Relaxed structures from a DFT study of an adlayer of C6H6 on Mo/Si-terminated tetragonal MoSi2(110)

They can include metastable forms and reference structures, such as a clean host or a free molecule. Learned potentials proposed many of the starting structures, and made any amorphous part.

A slab (C12H12Mo36Si72), relaxed in rev-vdW-DF2 with the first 54 atoms held:
132
Lattice="13.6297 0 0 -6.8034 11.8102 0 0 0 25" pbc="T T F"
Si 3.422 0.648 6
Si 7.966 0.648 6
Si 12.509 0.648 6
Mo 1.138 1.968 6
Mo 5.681 1.968 6
Mo 10.224 1.968 6
Si -1.147 3.289 6
Si 3.396 3.289 6
Si 7.94 3.289 6
Si 1.154 4.585 6
Si 5.698 4.585 6
Si 10.241 4.585 6
Mo -1.13 5.905 6
Mo 3.413 5.905 6
Mo 7.956 5.905 6
Si -3.415 7.226 6
Si 1.129 7.226 6
Si 5.672 7.226 6
Si -1.113 8.521 6
Si 3.43 8.521 6
Si 7.973 8.521 6
Mo -3.398 9.842 6
Mo 1.145 9.842 6
Mo 5.689 9.842 6
Si -5.683 11.162 6
Si -1.139 11.162 6
Si 3.404 11.162 6
Mo 0 0 8.274
Mo 4.543 0 8.274
Mo 9.086 0 8.274
Si 2.259 1.321 8.274
Si 6.802 1.321 8.274
Si 11.345 1.321 8.274
Si 0.017 2.616 8.274
Si 4.56 2.616 8.274
Si 9.103 2.616 8.274
Mo -2.268 3.937 8.274
Mo 2.275 3.937 8.274
Mo 6.819 3.937 8.274
Si -0.009 5.257 8.274
Si 4.534 5.257 8.274
Si 9.077 5.257 8.274
Si -2.251 6.553 8.274
Si 2.292 6.553 8.274
Si 6.835 6.553 8.274
Mo -4.536 7.873 8.274
Mo 0.008 7.873 8.274
Mo 4.551 7.873 8.274
Si -2.277 9.194 8.274
Si 2.266 9.194 8.274
Si 6.809 9.194 8.274
Si -4.519 10.49 8.274
Si 0.024 10.49 8.274
Si 4.568 10.49 8.274
Mo 1.137 1.969 10.513
Mo 5.681 1.966 10.517
Mo 10.229 1.977 10.52
Mo -1.135 5.897 10.528
Mo 3.418 5.915 10.524
Mo 7.957 5.906 10.519
Mo -3.397 9.843 10.516
Mo 1.147 9.843 10.515
Mo 5.682 9.832 10.524
Si 3.422 0.648 10.57
Si 7.964 0.648 10.569
Si 12.51 0.649 10.559
Si -1.148 3.291 10.579
Si 3.397 3.288 10.568
Si 7.939 3.287 10.562
Si 1.155 4.583 10.563
Si 5.699 4.582 10.563
Si 10.242 4.586 10.583
Si -3.413 7.227 10.567
Si 1.129 7.228 10.566
Si 5.673 7.225 10.588
Si -1.112 8.524 10.568
Si 3.433 8.52 10.585
Si 7.976 8.522 10.565
Si -5.681 11.161 10.567
Si -1.139 11.163 10.57
Si 3.402 11.162 10.563
Mo 4.543 -0.001 12.716
Mo 9.092 0.006 12.715
Mo 2.276 3.94 12.713
Mo 6.818 3.929 12.71
Mo -4.53 7.878 12.717
Mo 0.011 7.876 12.715
Mo 6.823 11.806 12.707
Si 2.237 1.332 12.827
Si 6.778 1.334 12.834
Si 11.321 1.316 12.81
Si 0.039 2.599 12.806
Si 4.577 2.603 12.834
Si 9.108 2.588 12.807
Mo 11.357 3.926 12.787
Si 4.516 5.244 12.798
Si -0.013 5.285 12.817
Si 9.048 5.269 12.813
Si 2.293 6.522 12.818
Si 6.87 6.532 12.839
Si -2.222 6.569 12.818
Mo 4.552 7.87 12.789
Si -2.298 9.208 12.831
Si 2.239 9.213 12.819
Si 6.81 9.214 12.804
Si -4.5 10.482 12.832
Si 0.046 10.481 12.825
Si 4.592 10.508 12.807
H -0.797 4.097 15.419
H -2.985 5.299 15.407
H 3.226 7.976 15.396
C -1.726 3.538 15.537
C 10.67 4.215 15.532
C 4.271 7.706 15.56
H 4.967 9.756 15.559
C 5.245 8.711 15.696
H 3.857 5.589 15.758
C 4.619 6.368 15.838
H -0.721 1.657 15.926
C 11.947 2.174 15.904
C 9.494 3.521 15.891
H 8.539 4.052 15.896
C 6.548 8.38 16.099
C 10.783 1.504 16.248
C 9.549 2.18 16.239
C 5.912 6.046 16.236
H 7.299 9.166 16.202
C 6.879 7.055 16.361
H 10.823 0.451 16.534
H 8.634 1.649 16.513
H 6.17 5.007 16.451
H 7.894 6.801 16.674

A slab (C12H12Mo36Si72), relaxed in rev-vdW-DF2 with the first 54 atoms held:
132
Lattice="13.6297 0 0 -6.8034 11.8102 0 0 0 25" pbc="T T F"
Si 3.422 0.648 6
Si 7.966 0.648 6
Si 12.509 0.648 6
Mo 1.138 1.968 6
Mo 5.681 1.968 6
Mo 10.224 1.968 6
Si -1.147 3.289 6
Si 3.396 3.289 6
Si 7.94 3.289 6
Si 1.154 4.585 6
Si 5.698 4.585 6
Si 10.241 4.585 6
Mo -1.13 5.905 6
Mo 3.413 5.905 6
Mo 7.956 5.905 6
Si -3.415 7.226 6
Si 1.129 7.226 6
Si 5.672 7.226 6
Si -1.113 8.521 6
Si 3.43 8.521 6
Si 7.973 8.521 6
Mo -3.398 9.842 6
Mo 1.145 9.842 6
Mo 5.689 9.842 6
Si -5.683 11.162 6
Si -1.139 11.162 6
Si 3.404 11.162 6
Mo 0 0 8.274
Mo 4.543 0 8.274
Mo 9.086 0 8.274
Si 2.259 1.321 8.274
Si 6.802 1.321 8.274
Si 11.345 1.321 8.274
Si 0.017 2.616 8.274
Si 4.56 2.616 8.274
Si 9.103 2.616 8.274
Mo -2.268 3.937 8.274
Mo 2.275 3.937 8.274
Mo 6.819 3.937 8.274
Si -0.009 5.257 8.274
Si 4.534 5.257 8.274
Si 9.077 5.257 8.274
Si -2.251 6.553 8.274
Si 2.292 6.553 8.274
Si 6.835 6.553 8.274
Mo -4.536 7.873 8.274
Mo 0.008 7.873 8.274
Mo 4.551 7.873 8.274
Si -2.277 9.194 8.274
Si 2.266 9.194 8.274
Si 6.809 9.194 8.274
Si -4.519 10.49 8.274
Si 0.024 10.49 8.274
Si 4.568 10.49 8.274
Mo 1.139 1.97 10.514
Mo 5.675 1.958 10.529
Mo 10.225 1.969 10.516
Mo -1.131 5.904 10.517
Mo 3.418 5.913 10.519
Mo 7.957 5.907 10.514
Mo -3.394 9.85 10.519
Mo 1.146 9.842 10.518
Mo 5.683 9.832 10.529
Si 3.425 0.648 10.579
Si 7.967 0.649 10.568
Si 12.509 0.65 10.568
Si -1.147 3.289 10.57
Si 3.396 3.288 10.566
Si 7.941 3.29 10.568
Si 1.154 4.585 10.569
Si 5.699 4.585 10.56
Si 10.241 4.585 10.57
Si -3.414 7.225 10.568
Si 1.128 7.224 10.564
Si 5.671 7.228 10.579
Si -1.114 8.52 10.563
Si 3.431 8.522 10.583
Si 7.972 8.521 10.566
Si -5.683 11.164 10.561
Si -1.139 11.163 10.582
Si 3.404 11.164 10.568
Mo 0.002 0.002 12.71
Mo 9.09 0.006 12.719
Mo -2.268 3.937 12.717
Mo 2.281 3.941 12.715
Mo 6.818 3.94 12.71
Mo -4.535 7.879 12.715
Mo 0.004 7.868 12.709
Si 2.234 1.333 12.804
Si 6.801 1.347 12.817
Si 11.327 1.335 12.829
Si 0.04 2.606 12.829
Si 4.589 2.625 12.823
Si 9.125 2.608 12.829
Si -0.029 5.269 12.831
Si 4.509 5.251 12.805
Si 9.057 5.271 12.829
Si -2.232 6.542 12.831
Si 2.297 6.527 12.81
Si 6.859 6.537 12.803
Mo 4.545 7.86 12.786
Si -2.302 9.184 12.807
Si 2.237 9.207 12.819
Si 6.802 9.224 12.826
Si -4.512 10.464 12.807
Si 0.05 10.471 12.818
Si 4.591 10.503 12.814
Mo -2.269 11.797 12.787
H 6.017 0.131 15.419
H 3.834 1.343 15.415
H 6.128 7.797 15.42
H 4.074 9.218 15.42
C 3.854 0.259 15.536
C 5.146 7.337 15.547
C 3.989 8.136 15.537
C -1.719 11.386 15.535
H 1.724 0.109 15.915
H 5.956 5.363 15.935
C 5.051 5.975 15.91
C 2.747 7.562 15.889
H 1.852 8.189 15.897
H -0.725 9.495 15.907
C -1.684 10.019 15.892
C -4.13 11.38 15.896
C 3.823 5.424 16.243
C 2.663 6.221 16.232
C -2.85 9.351 16.231
C -4.08 10.036 16.234
H 3.756 4.371 16.524
H 1.699 5.785 16.497
H -2.814 8.294 16.502
H -4.996 9.509 16.511

A slab (C18H18Mo36Si72), relaxed in rev-vdW-DF2 with the first 54 atoms held:
144
Lattice="13.6297 0 0 -6.8034 11.8102 0 0 0 25" pbc="T T F"
Si 3.422 0.648 6
Si 7.966 0.648 6
Si 12.509 0.648 6
Mo 1.138 1.968 6
Mo 5.681 1.968 6
Mo 10.224 1.968 6
Si -1.147 3.289 6
Si 3.396 3.289 6
Si 7.94 3.289 6
Si 1.154 4.585 6
Si 5.698 4.585 6
Si 10.241 4.585 6
Mo -1.13 5.905 6
Mo 3.413 5.905 6
Mo 7.956 5.905 6
Si -3.415 7.226 6
Si 1.129 7.226 6
Si 5.672 7.226 6
Si -1.113 8.521 6
Si 3.43 8.521 6
Si 7.973 8.521 6
Mo -3.398 9.842 6
Mo 1.145 9.842 6
Mo 5.689 9.842 6
Si -5.683 11.162 6
Si -1.139 11.162 6
Si 3.404 11.162 6
Mo 0 0 8.274
Mo 4.543 0 8.274
Mo 9.086 0 8.274
Si 2.259 1.321 8.274
Si 6.802 1.321 8.274
Si 11.345 1.321 8.274
Si 0.017 2.616 8.274
Si 4.56 2.616 8.274
Si 9.103 2.616 8.274
Mo -2.268 3.937 8.274
Mo 2.275 3.937 8.274
Mo 6.819 3.937 8.274
Si -0.009 5.257 8.274
Si 4.534 5.257 8.274
Si 9.077 5.257 8.274
Si -2.251 6.553 8.274
Si 2.292 6.553 8.274
Si 6.835 6.553 8.274
Mo -4.536 7.873 8.274
Mo 0.008 7.873 8.274
Mo 4.551 7.873 8.274
Si -2.277 9.194 8.274
Si 2.266 9.194 8.274
Si 6.809 9.194 8.274
Si -4.519 10.49 8.274
Si 0.024 10.49 8.274
Si 4.568 10.49 8.274
Mo 1.136 1.967 10.512
Mo 5.674 1.958 10.521
Mo 10.231 1.98 10.526
Mo -1.134 5.899 10.522
Mo 3.418 5.914 10.525
Mo 7.956 5.903 10.512
Mo 1.146 9.844 10.514
Mo 5.684 9.831 10.521
Mo -3.392 9.85 10.525
Si 3.422 0.645 10.579
Si 7.967 0.649 10.564
Si 12.507 0.648 10.566
Si -1.147 3.292 10.581
Si 3.397 3.287 10.563
Si 7.941 3.287 10.565
Si 1.155 4.583 10.561
Si 5.699 4.582 10.562
Si 10.244 4.586 10.582
Si -3.416 7.225 10.562
Si 1.13 7.229 10.566
Si 5.67 7.224 10.579
Si -1.112 8.524 10.566
Si 3.43 8.52 10.583
Si 7.972 8.52 10.564
Si -5.685 11.162 10.562
Si -1.141 11.162 10.582
Si 3.404 11.165 10.564
Mo 9.092 0.01 12.713
Mo 2.274 3.938 12.708
Mo 6.814 3.927 12.711
Mo -4.534 7.871 12.708
Mo 0.009 7.877 12.714
Mo 6.821 11.802 12.711
Mo 4.542 0.006 12.786
Si 2.231 1.335 12.806
Si 6.791 1.343 12.806
Si 11.32 1.321 12.829
Si 0.04 2.596 12.812
Si 4.583 2.619 12.822
Si 9.118 2.595 12.826
Mo -2.265 3.941 12.787
Si 4.511 5.236 12.804
Si -0.005 5.291 12.805
Si 9.047 5.267 12.813
Si 2.298 6.526 12.824
Si 6.861 6.536 12.805
Si -2.223 6.572 12.807
Mo 4.556 7.875 12.785
Si -2.304 9.184 12.822
Si 2.243 9.22 12.816
Si 6.801 9.215 12.825
Si -4.525 10.458 12.806
Si 0.057 10.483 12.815
Si 4.592 10.491 12.804
H -0.671 4.24 15.363
H -2.861 5.437 15.36
H 4.839 6.296 15.412
H 3.034 8.021 15.414
H -1.436 10.534 15.412
H -3.788 11.372 15.405
C -1.593 3.687 15.544
C 10.802 4.362 15.542
C 3.841 0.259 15.554
C 5.091 7.347 15.564
C 4.073 8.318 15.566
C -1.637 11.596 15.559
C 6.211 0.651 15.946
C 3.574 1.592 15.934
H 2.544 1.954 15.941
C 6.4 7.708 15.945
H 7.237 0.275 15.957
H -0.568 1.832 15.998
C 12.098 2.348 15.987
C 9.641 3.691 15.982
H 8.686 4.223 15.988
H 7.186 6.949 15.954
C 4.376 9.64 15.952
H 3.579 10.387 15.958
C 5.936 1.962 16.309
C 4.612 2.435 16.302
C 6.688 9.014 16.309
C 5.67 9.985 16.314
C 10.951 1.705 16.423
C 9.718 2.379 16.421
H 6.744 2.632 16.607
H 4.4 3.466 16.592
H 7.704 9.289 16.598
H 5.906 11.01 16.606
H 11.002 0.678 16.788
H 8.825 1.867 16.782

A slab (C18H18Mo36Si72), relaxed in rev-vdW-DF2 with the first 54 atoms held:
144
Lattice="13.6297 0 0 -6.8034 11.8102 0 0 0 25" pbc="T T F"
Si 3.422 0.648 6
Si 7.966 0.648 6
Si 12.509 0.648 6
Mo 1.138 1.968 6
Mo 5.681 1.968 6
Mo 10.224 1.968 6
Si -1.147 3.289 6
Si 3.396 3.289 6
Si 7.94 3.289 6
Si 1.154 4.585 6
Si 5.698 4.585 6
Si 10.241 4.585 6
Mo -1.13 5.905 6
Mo 3.413 5.905 6
Mo 7.956 5.905 6
Si -3.415 7.226 6
Si 1.129 7.226 6
Si 5.672 7.226 6
Si -1.113 8.521 6
Si 3.43 8.521 6
Si 7.973 8.521 6
Mo -3.398 9.842 6
Mo 1.145 9.842 6
Mo 5.689 9.842 6
Si -5.683 11.162 6
Si -1.139 11.162 6
Si 3.404 11.162 6
Mo 0 0 8.274
Mo 4.543 0 8.274
Mo 9.086 0 8.274
Si 2.259 1.321 8.274
Si 6.802 1.321 8.274
Si 11.345 1.321 8.274
Si 0.017 2.616 8.274
Si 4.56 2.616 8.274
Si 9.103 2.616 8.274
Mo -2.268 3.937 8.274
Mo 2.275 3.937 8.274
Mo 6.819 3.937 8.274
Si -0.009 5.257 8.274
Si 4.534 5.257 8.274
Si 9.077 5.257 8.274
Si -2.251 6.553 8.274
Si 2.292 6.553 8.274
Si 6.835 6.553 8.274
Mo -4.536 7.873 8.274
Mo 0.008 7.873 8.274
Mo 4.551 7.873 8.274
Si -2.277 9.194 8.274
Si 2.266 9.194 8.274
Si 6.809 9.194 8.274
Si -4.519 10.49 8.274
Si 0.024 10.49 8.274
Si 4.568 10.49 8.274
Mo 1.136 1.966 10.513
Mo 5.676 1.96 10.518
Mo 10.23 1.978 10.528
Mo -1.135 5.897 10.519
Mo 3.419 5.915 10.528
Mo 7.956 5.903 10.514
Mo 1.144 9.84 10.514
Mo 5.684 9.834 10.518
Mo -3.392 9.852 10.528
Si 3.423 0.646 10.58
Si 7.965 0.647 10.562
Si 12.509 0.647 10.565
Si -1.149 3.288 10.58
Si 3.396 3.288 10.561
Si 7.94 3.289 10.566
Si 1.154 4.584 10.562
Si 5.698 4.585 10.567
Si 10.242 4.583 10.581
Si -3.415 7.225 10.562
Si 1.129 7.226 10.566
Si 5.67 7.225 10.58
Si -1.113 8.521 10.567
Si 3.431 8.52 10.581
Si 7.973 8.521 10.561
Si -5.682 11.162 10.566
Si -1.141 11.162 10.581
Si 3.404 11.161 10.562
Mo 9.087 0 12.706
Mo 2.276 3.936 12.706
Mo 6.815 3.93 12.716
Mo -4.535 7.874 12.707
Mo 0.004 7.866 12.716
Mo 6.822 11.802 12.715
Mo 4.551 0.013 12.785
Si 2.233 1.336 12.81
Si 6.795 1.345 12.808
Si 11.32 1.308 12.818
Si 0.044 2.601 12.81
Si 4.585 2.623 12.809
Si 9.108 2.588 12.823
Mo -2.26 3.947 12.786
Si 4.508 5.246 12.823
Si -0.016 5.282 12.812
Si 9.052 5.274 12.812
Si 2.295 6.525 12.819
Si 6.863 6.539 12.81
Si -2.226 6.559 12.808
Mo 4.558 7.885 12.785
Si -2.303 9.184 12.822
Si 2.241 9.21 12.812
Si 6.803 9.218 12.807
Si -4.514 10.462 12.822
Si 0.052 10.476 12.812
Si 4.593 10.495 12.811
H 11.942 2.547 15.412
H 9.84 3.897 15.416
H 5.316 6.523 15.415
H 3.097 7.672 15.414
H -1.619 10.465 15.415
H -3.779 11.721 15.415
C 3.967 0.445 15.549
C -1.641 3.629 15.549
C 4.012 8.252 15.548
C -1.62 11.548 15.548
C 10.805 4.39 15.553
C 5.261 7.605 15.552
C 6.374 0.403 15.914
C 3.955 1.809 15.915
H 3.007 2.352 15.927
H 0.494 3.644 15.925
C -0.421 4.24 15.916
C -2.777 5.751 15.925
H 9.93 6.336 15.94
H 7.384 7.817 15.935
C 6.418 8.326 15.921
C 3.934 9.615 15.911
H 2.96 10.111 15.919
H 0.512 11.658 15.924
C 6.35 1.745 16.261
C 5.134 2.452 16.261
C -0.386 5.581 16.268
C -1.57 6.341 16.273
C 6.328 9.667 16.265
C 5.079 10.315 16.26
H 7.276 2.253 16.538
H 5.117 3.508 16.54
H 0.562 6.047 16.547
H 7.227 10.219 16.546
H 5.011 11.37 16.536
H -1.54 7.395 16.555

A slab (C18H18Mo36Si72), relaxed in rev-vdW-DF2 with the first 54 atoms held:
144
Lattice="13.6297 0 0 -6.8034 11.8102 0 0 0 25" pbc="T T F"
Si 3.422 0.648 6
Si 7.966 0.648 6
Si 12.509 0.648 6
Mo 1.138 1.968 6
Mo 5.681 1.968 6
Mo 10.224 1.968 6
Si -1.147 3.289 6
Si 3.396 3.289 6
Si 7.94 3.289 6
Si 1.154 4.585 6
Si 5.698 4.585 6
Si 10.241 4.585 6
Mo -1.13 5.905 6
Mo 3.413 5.905 6
Mo 7.956 5.905 6
Si -3.415 7.226 6
Si 1.129 7.226 6
Si 5.672 7.226 6
Si -1.113 8.521 6
Si 3.43 8.521 6
Si 7.973 8.521 6
Mo -3.398 9.842 6
Mo 1.145 9.842 6
Mo 5.689 9.842 6
Si -5.683 11.162 6
Si -1.139 11.162 6
Si 3.404 11.162 6
Mo 0 0 8.274
Mo 4.543 0 8.274
Mo 9.086 0 8.274
Si 2.259 1.321 8.274
Si 6.802 1.321 8.274
Si 11.345 1.321 8.274
Si 0.017 2.616 8.274
Si 4.56 2.616 8.274
Si 9.103 2.616 8.274
Mo -2.268 3.937 8.274
Mo 2.275 3.937 8.274
Mo 6.819 3.937 8.274
Si -0.009 5.257 8.274
Si 4.534 5.257 8.274
Si 9.077 5.257 8.274
Si -2.251 6.553 8.274
Si 2.292 6.553 8.274
Si 6.835 6.553 8.274
Mo -4.536 7.873 8.274
Mo 0.008 7.873 8.274
Mo 4.551 7.873 8.274
Si -2.277 9.194 8.274
Si 2.266 9.194 8.274
Si 6.809 9.194 8.274
Si -4.519 10.49 8.274
Si 0.024 10.49 8.274
Si 4.568 10.49 8.274
Mo 1.137 1.966 10.514
Mo 5.676 1.96 10.518
Mo 10.231 1.978 10.528
Mo -1.135 5.897 10.518
Mo 3.42 5.915 10.528
Mo 7.956 5.903 10.513
Mo 1.145 9.839 10.514
Mo 5.684 9.834 10.518
Mo -3.391 9.852 10.528
Si 3.423 0.646 10.581
Si 7.965 0.647 10.561
Si 12.509 0.648 10.567
Si -1.148 3.288 10.58
Si 3.397 3.288 10.562
Si 7.94 3.289 10.565
Si 1.154 4.584 10.561
Si 5.698 4.585 10.567
Si 10.242 4.583 10.581
Si -3.414 7.225 10.562
Si 1.129 7.226 10.565
Si 5.671 7.225 10.58
Si -1.113 8.521 10.567
Si 3.431 8.52 10.581
Si 7.973 8.521 10.561
Si -5.682 11.162 10.565
Si -1.14 11.162 10.58
Si 3.404 11.161 10.562
Mo 9.086 0.001 12.706
Mo 2.275 3.937 12.706
Mo 6.815 3.929 12.715
Mo -4.536 7.874 12.706
Mo 0.004 7.866 12.715
Mo 6.823 11.803 12.715
Mo 4.552 0.011 12.785
Si 2.233 1.337 12.813
Si 6.796 1.345 12.807
Si 11.319 1.309 12.824
Si 0.045 2.602 12.809
Si 4.585 2.622 12.81
Si 9.107 2.589 12.818
Mo -2.259 3.948 12.785
Si 4.508 5.246 12.824
Si -0.015 5.282 12.807
Si 9.052 5.273 12.812
Si 2.296 6.526 12.819
Si 6.863 6.539 12.809
Si -2.225 6.558 12.811
Mo 4.559 7.885 12.785
Si -2.303 9.183 12.824
Si 2.241 9.21 12.813
Si 6.803 9.218 12.807
Si -4.515 10.463 12.819
Si 0.052 10.475 12.809
Si 4.593 10.495 12.811
H -1.476 2.575 15.414
H 9.93 3.712 15.411
H 5.344 6.513 15.415
H 3.12 7.65 15.413
H -1.465 10.449 15.414
H -3.689 11.586 15.412
C 4.026 0.361 15.544
C 10.842 4.297 15.544
C 4.031 8.235 15.546
C -1.536 3.656 15.552
C 5.284 7.594 15.552
C -1.525 11.53 15.552
C 6.431 0.447 15.921
C 3.941 1.723 15.906
H 2.966 2.215 15.911
H 0.585 3.877 15.94
C -0.383 4.382 15.922
C -2.873 5.66 15.907
H 9.782 6.152 15.912
H 7.405 7.816 15.939
C 6.436 8.321 15.922
C 3.947 9.597 15.908
H 2.971 10.089 15.914
H 0.596 11.753 15.939
C 6.334 1.787 16.264
C 5.082 2.429 16.257
C -0.48 5.722 16.266
C -1.731 6.365 16.258
C 6.339 9.661 16.266
C 5.088 10.303 16.259
H 7.23 2.344 16.546
H 5.008 3.484 16.531
H 0.417 6.278 16.548
H -1.804 7.42 16.533
H 7.236 10.217 16.547
H 5.014 11.358 16.533

A slab (C18H18Mo36Si72), relaxed in rev-vdW-DF2 with the first 54 atoms held:
144
Lattice="13.6297 0 0 -6.8034 11.8102 0 0 0 25" pbc="T T F"
Si 3.422 0.648 6
Si 7.966 0.648 6
Si 12.509 0.648 6
Mo 1.138 1.968 6
Mo 5.681 1.968 6
Mo 10.224 1.968 6
Si -1.147 3.289 6
Si 3.396 3.289 6
Si 7.94 3.289 6
Si 1.154 4.585 6
Si 5.698 4.585 6
Si 10.241 4.585 6
Mo -1.13 5.905 6
Mo 3.413 5.905 6
Mo 7.956 5.905 6
Si -3.415 7.226 6
Si 1.129 7.226 6
Si 5.672 7.226 6
Si -1.113 8.521 6
Si 3.43 8.521 6
Si 7.973 8.521 6
Mo -3.398 9.842 6
Mo 1.145 9.842 6
Mo 5.689 9.842 6
Si -5.683 11.162 6
Si -1.139 11.162 6
Si 3.404 11.162 6
Mo 0 0 8.274
Mo 4.543 0 8.274
Mo 9.086 0 8.274
Si 2.259 1.321 8.274
Si 6.802 1.321 8.274
Si 11.345 1.321 8.274
Si 0.017 2.616 8.274
Si 4.56 2.616 8.274
Si 9.103 2.616 8.274
Mo -2.268 3.937 8.274
Mo 2.275 3.937 8.274
Mo 6.819 3.937 8.274
Si -0.009 5.257 8.274
Si 4.534 5.257 8.274
Si 9.077 5.257 8.274
Si -2.251 6.553 8.274
Si 2.292 6.553 8.274
Si 6.835 6.553 8.274
Mo -4.536 7.873 8.274
Mo 0.008 7.873 8.274
Mo 4.551 7.873 8.274
Si -2.277 9.194 8.274
Si 2.266 9.194 8.274
Si 6.809 9.194 8.274
Si -4.519 10.49 8.274
Si 0.024 10.49 8.274
Si 4.568 10.49 8.274
Mo 1.137 1.967 10.513
Mo 5.676 1.96 10.518
Mo 10.23 1.978 10.528
Mo -1.135 5.897 10.518
Mo 3.419 5.916 10.528
Mo 7.955 5.903 10.514
Mo 1.144 9.84 10.514
Mo 5.684 9.834 10.518
Mo -3.392 9.852 10.528
Si 3.423 0.646 10.58
Si 7.965 0.647 10.562
Si 12.509 0.648 10.566
Si -1.149 3.288 10.58
Si 3.396 3.288 10.561
Si 7.94 3.289 10.566
Si 1.154 4.584 10.562
Si 5.698 4.585 10.566
Si 10.241 4.583 10.581
Si -3.415 7.225 10.561
Si 1.129 7.225 10.567
Si 5.67 7.226 10.58
Si -1.113 8.521 10.565
Si 3.43 8.52 10.58
Si 7.973 8.521 10.562
Si -5.682 11.162 10.567
Si -1.141 11.162 10.581
Si 3.404 11.162 10.561
Mo 9.087 0 12.706
Mo 2.276 3.937 12.706
Mo 6.814 3.929 12.715
Mo -4.535 7.873 12.706
Mo 0.003 7.866 12.715
Mo 6.822 11.804 12.715
Mo 4.549 0.012 12.785
Si 2.233 1.338 12.81
Si 6.794 1.345 12.812
Si 11.32 1.309 12.82
Si 0.044 2.603 12.811
Si 4.585 2.622 12.807
Si 9.107 2.588 12.821
Mo -2.261 3.948 12.785
Si 4.509 5.247 12.82
Si -0.016 5.282 12.81
Si 9.051 5.273 12.811
Si 2.297 6.525 12.823
Si 6.862 6.539 12.811
Si -2.226 6.559 12.809
Mo 4.558 7.886 12.785
Si -2.302 9.182 12.817
Si 2.24 9.21 12.811
Si 6.803 9.219 12.81
Si -4.514 10.461 12.825
Si 0.051 10.476 12.812
Si 4.593 10.496 12.807
H 2.972 0.046 15.418
H 11.998 2.571 15.413
H 9.849 3.844 15.412
H 5.133 6.508 15.413
H 3.018 7.837 15.414
H -1.772 10.443 15.413
C -1.625 3.654 15.548
C 10.795 4.371 15.548
C 5.169 7.59 15.547
C 3.978 8.338 15.55
C -1.692 11.523 15.548
C 3.951 0.508 15.557
C 6.35 0.288 15.909
C 4.041 1.867 15.929
H 3.135 2.479 15.947
H 0.508 3.746 15.927
C -0.429 4.309 15.916
C -2.836 5.734 15.916
H 9.85 6.285 15.928
H 7.304 7.627 15.922
C 6.382 8.214 15.912
C 4.013 9.701 15.918
H 3.084 10.277 15.932
H 0.444 11.475 15.913
C 6.427 1.627 16.261
C 5.265 2.421 16.271
C -0.442 5.651 16.265
C -1.653 6.367 16.265
C 6.404 9.556 16.262
C 5.213 10.303 16.265
H 7.389 2.065 16.535
H 0.488 6.15 16.544
H -1.661 7.423 16.545
H 7.348 10.031 16.539
H 5.233 11.359 16.545
H 5.328 3.474 16.554
